Relaxed surfaces of MnCoO4H (Pm)

Miller indices refer to the conventional cell with roughly a = 4.6 Å, b = 2.8 Å, c = 4.2 Å, beta = 91.5°. A slab's termination, or an adsorbate's site, needn't be the most stable one. Unless it was free, the lattice is the bulk crystal's, which may come from another functional.

A (10-1) slab (8 Co, 8 H, 8 Mn and 32 O atoms, net moment 2 μB), relaxed in r2SCAN+rVV10 with the first 22 atoms held:
56
Lattice="5.6471 0 0 -2.8235 6.1495 0 0 0 26.8613" pbc="T T F"
O -1.412 4.588 11.552
O 1.412 4.588 11.552
Mn 0 3.377 11.708
Mn 2.824 3.377 11.708
Co 1.412 0.311 11.8
Co 4.235 0.311 11.8
O 1.412 2.179 11.974
O 4.235 2.179 11.974
O 0 0.136 13.021
O 2.824 0.136 13.021
H 0 4.863 13.431
H 2.824 4.863 13.431
O 0 3.86 13.664
O 2.824 3.86 13.664
O 1.412 1.818 14.698
O 4.235 1.818 14.698
Mn 0 0.607 14.853
Mn 2.824 0.607 14.853
Co -1.412 3.69 14.946
Co 1.412 3.69 14.946
O -1.412 5.559 15.119
O 1.412 5.559 15.119
H 2.824 3.872 6.758
O 2.824 3.066 7.289
O 0 3.075 7.408
O 1.441 1.141 8.343
O 4.206 1.141 8.343
Co -1.354 3.034 8.529
Co 1.354 3.034 8.529
Mn 2.824 6.084 8.54
O -1.376 4.893 8.62
O 1.376 4.893 8.62
Mn 0 6.12 8.784
O 0 2.883 9.842
O 2.824 2.904 9.822
H 2.824 1.912 10.055
H 0 1.453 10.287
O 2.824 0.47 10.543
O 0 0.464 10.563
O 2.824 3.538 16.139
O 0 3.524 16.163
H 0 2.061 16.607
H 2.824 2.118 16.598
O 0 1.077 16.84
O 2.824 1.115 16.857
Mn 0 4.015 17.913
Mn 2.824 4.041 18.085
O -1.369 5.24 18.08
O 1.369 5.24 18.08
Co 1.377 0.956 18.167
Co 4.27 0.956 18.167
O 1.367 2.842 18.359
O 4.28 2.842 18.359
O 0 0.82 19.281
O 2.824 0.955 19.401
H 2.824 0.121 19.89

A (010) slab (8 Co, 8 H, 8 Mn and 32 O atoms, net moment 8 μB), relaxed in r2SCAN+rVV10:
56
Lattice="4.6168 0 0 0.2304 8.379 0 0 0 25.5742" pbc="T T F"
O 3.265 0.8 7.136
O 0.483 3.169 7.176
Co 1.872 1.989 7.258
H 1.704 4.899 7.905
H 2.187 7.581 7.997
O 1.041 5.29 8.489
O 2.864 7.09 8.488
Mn 4.013 0.047 8.62
O 1.005 0.97 8.587
O 2.723 3.012 8.606
Mn 4.32 3.911 8.604
Co 1.978 6.187 9.901
O 3.344 0.896 10.028
Co 1.868 1.997 9.963
O 0.371 3.076 10.014
O 3.484 5.032 9.951
O 0.457 7.327 9.955
H 1.796 4.303 11.345
O 1.229 5.158 11.343
O 2.704 7.185 11.347
H 1.705 0.101 11.364
O 1.126 0.947 11.388
O 2.574 3.017 11.389
Mn 4.14 4.067 11.379
Mn 4.301 8.188 11.387
O 3.353 0.856 12.794
Co 1.874 2.003 12.807
O 0.338 3.097 12.787
O 3.468 5.045 12.78
Co 1.989 6.193 12.767
O 0.453 7.286 12.787
H 1.681 0.114 14.229
O 1.113 0.968 14.231
O 2.589 2.995 14.227
Mn 4.186 3.998 14.188
H 1.82 4.29 14.21
O 1.241 5.137 14.186
O 2.689 7.207 14.185
Mn 4.256 8.257 14.195
O 3.459 5.085 15.546
O 3.369 0.842 15.623
O 0.342 3.138 15.619
Co 1.983 6.187 15.612
O 0.486 7.265 15.561
Co 1.863 1.997 15.673
Mn 4.129 4.237 16.955
O 1.12 5.16 16.988
O 2.838 7.202 16.969
Mn 4.435 8.101 16.97
O 0.925 1.101 17.085
O 2.749 2.901 17.086
H 2.072 3.391 17.577
H 1.589 0.71 17.67
Co 1.987 6.179 18.316
O 3.38 4.989 18.438
O 0.598 7.358 18.399

A (10-1) slab (8 Co, 8 H, 8 Mn and 32 O atoms), relaxed in r2SCAN+rVV10 with the first 22 atoms held:
56
Lattice="5.6471 0 0 -2.8235 6.1495 0 0 0 26.4521" pbc="T T F"
O -1.412 4.588 11.552
O 1.412 4.588 11.552
Mn 0 3.377 11.708
Mn 2.824 3.377 11.708
Co 1.412 0.311 11.8
Co 4.235 0.311 11.8
O 1.412 2.179 11.974
O 4.235 2.179 11.974
O 0 0.136 13.021
O 2.824 0.136 13.021
H 0 4.863 13.431
H 2.824 4.863 13.431
O 0 3.86 13.664
O 2.824 3.86 13.664
O 1.412 1.818 14.698
O 4.235 1.818 14.698
Mn 0 0.607 14.853
Mn 2.824 0.607 14.853
Co -1.412 3.69 14.946
Co 1.412 3.69 14.946
O -1.412 5.559 15.119
O 1.412 5.559 15.119
H 0 3.909 6.847
H 2.824 3.898 6.89
O 2.824 3.02 7.297
O 0 3.052 7.292
O 1.378 1.135 8.349
O 4.269 1.135 8.349
O -1.453 4.88 8.546
O 1.453 4.88 8.546
Mn 0 6.085 8.535
Co 1.429 3.017 8.554
Co 4.218 3.017 8.554
Mn 2.824 6.115 8.782
O 0 2.889 9.827
O 2.824 2.887 9.835
H 0 1.892 10.073
H 2.824 1.453 10.284
O 0 0.468 10.543
O 2.824 0.462 10.559
O 2.824 3.528 16.139
O 0 3.523 16.166
H 0 2.053 16.613
H 2.824 2.14 16.582
O 0 1.071 16.84
O 2.824 1.126 16.841
Mn 0 4.015 17.917
O -1.374 5.233 18.012
O 1.374 5.233 18.012
Mn 2.824 4.046 18.082
Co 1.421 0.949 18.172
Co 4.226 0.949 18.172
O 1.373 2.843 18.372
O 4.274 2.843 18.372
O 0 0.79 19.287
O 2.824 0.882 19.291

A (20-1) slab (12 Co, 12 H, 12 Mn and 48 O atoms, net moment 0.5 μB), relaxed in r2SCAN+rVV10 with the first 30 atoms held:
84
Lattice="5.6471 0 0 0 9.4578 0 0 0 26.5507" pbc="T T F"
Co 1.412 5.019 11.23
Co 4.235 5.019 11.23
O 1.412 6.724 12.015
O 4.235 6.724 12.015
O 0 1.947 12.123
O 2.824 1.947 12.123
H 0 2.971 12.236
H 2.824 2.971 12.236
Mn 0 7.942 12.163
Mn 2.824 7.942 12.163
O 0 4.449 12.324
O 2.824 4.449 12.324
O 1.412 9.136 12.419
O 4.235 9.136 12.419
Co 1.412 1.361 13.275
Co 4.235 1.361 13.275
O 1.412 3.065 14.06
O 4.235 3.065 14.06
Mn 0 4.284 14.208
Mn 2.824 4.284 14.208
O 0 7.747 14.168
O 2.824 7.747 14.168
H 0 8.77 14.282
H 2.824 8.77 14.282
O 0 0.79 14.369
O 2.824 0.79 14.369
O 1.412 5.478 14.464
O 4.235 5.478 14.464
Co 1.412 7.161 15.32
Co 4.235 7.161 15.32
O 4.225 4.937 7.244
O 1.419 5.005 7.249
Mn 0.03 5.991 7.838
Mn 2.758 6.051 7.833
H 0.005 0.769 7.974
H 2.819 0.787 7.984
Co 4.325 3.389 8.096
O 2.816 9.248 8.075
O 5.643 9.233 8.061
O 0.062 2.324 8.307
O 2.861 2.339 8.336
O 1.393 7.174 8.284
O 4.207 7.152 8.299
Co 1.405 8.738 9.203
Co 4.232 8.729 9.196
O 1.418 0.898 10.031
O 4.25 0.902 10.015
Mn 0.045 2.089 10.128
Mn 2.799 2.13 10.094
O 2.821 5.553 10.069
O 5.645 5.562 10.067
H 2.826 6.557 10.148
H 5.643 6.565 10.147
O 4.25 3.383 10.229
O 2.819 8.123 10.29
O 5.644 8.137 10.289
O 1.409 3.339 10.375
O 4.249 8.85 16.128
O 2.815 4.06 16.19
O 5.64 4.063 16.191
O 1.437 8.813 16.235
Mn 0.007 0.641 16.315
Mn 2.875 0.665 16.284
H 0.005 5.062 16.321
H 2.81 5.058 16.315
O 1.423 1.838 16.434
O 2.82 6.583 16.439
O 5.638 6.589 16.438
O 4.267 1.843 16.458
Co 1.4 3.447 17.336
Co 4.226 3.451 17.336
O 2.845 0.523 18.136
O 0.061 0.412 18.174
O 1.372 5.099 18.182
O 4.194 5.079 18.204
Mn 2.816 6.293 18.257
Mn 5.567 6.326 18.266
Co 1.517 8.977 18.437
H 5.635 1.97 18.547
O 2.814 2.996 18.468
O 5.634 2.963 18.464
H 2.835 2.004 18.552
O 4.173 7.35 18.783
O 1.323 7.296 18.982

A (100) slab (6 Co, 6 H, 6 Mn and 24 O atoms, net moment 0.1 μB), relaxed in r2SCAN+rVV10 with the first 14 atoms held:
42
Lattice="5.0535 0 0 -1.8983 4.6834 0 0 0 27.2766" pbc="T T F"
O 2.63 1.633 11.755
O -0.846 3.974 11.755
H 1.935 2.101 12.354
H -1.54 4.442 12.354
Co -0.744 2.203 12.475
Co 0.834 4.545 12.475
O 4.377 0.456 13.151
O 0.901 2.798 13.151
O 1.816 0.479 13.992
O 3.394 2.82 13.992
Mn 1.783 2.203 14.716
Mn -1.693 4.545 14.716
O 0.233 1.545 15.522
O 1.811 3.887 15.522
O -0.727 3.894 7.036
O 2.724 1.57 7.065
H -1.514 4.425 7.268
H 1.946 2.094 7.357
Co -0.829 2.258 7.967
Co 0.751 4.603 7.967
O 4.319 0.495 8.507
O 0.854 2.829 8.505
O 1.724 0.53 9.406
O 3.311 2.886 9.406
Mn 1.689 2.267 10.104
Mn -1.788 4.609 10.097
O 0.129 1.619 10.889
O 1.704 3.955 10.889
O 2.728 1.566 16.373
O -0.748 3.908 16.373
H 2.04 2.03 16.974
H -1.436 4.372 16.974
Co -0.652 2.141 17.104
Co 0.926 4.483 17.104
O 4.473 0.391 17.766
O 0.997 2.733 17.766
O 1.953 0.386 18.625
O 3.531 2.728 18.625
Mn 1.828 2.173 19.306
Mn -1.647 4.514 19.306
O 0.476 1.382 20.18
O 2.054 3.723 20.18
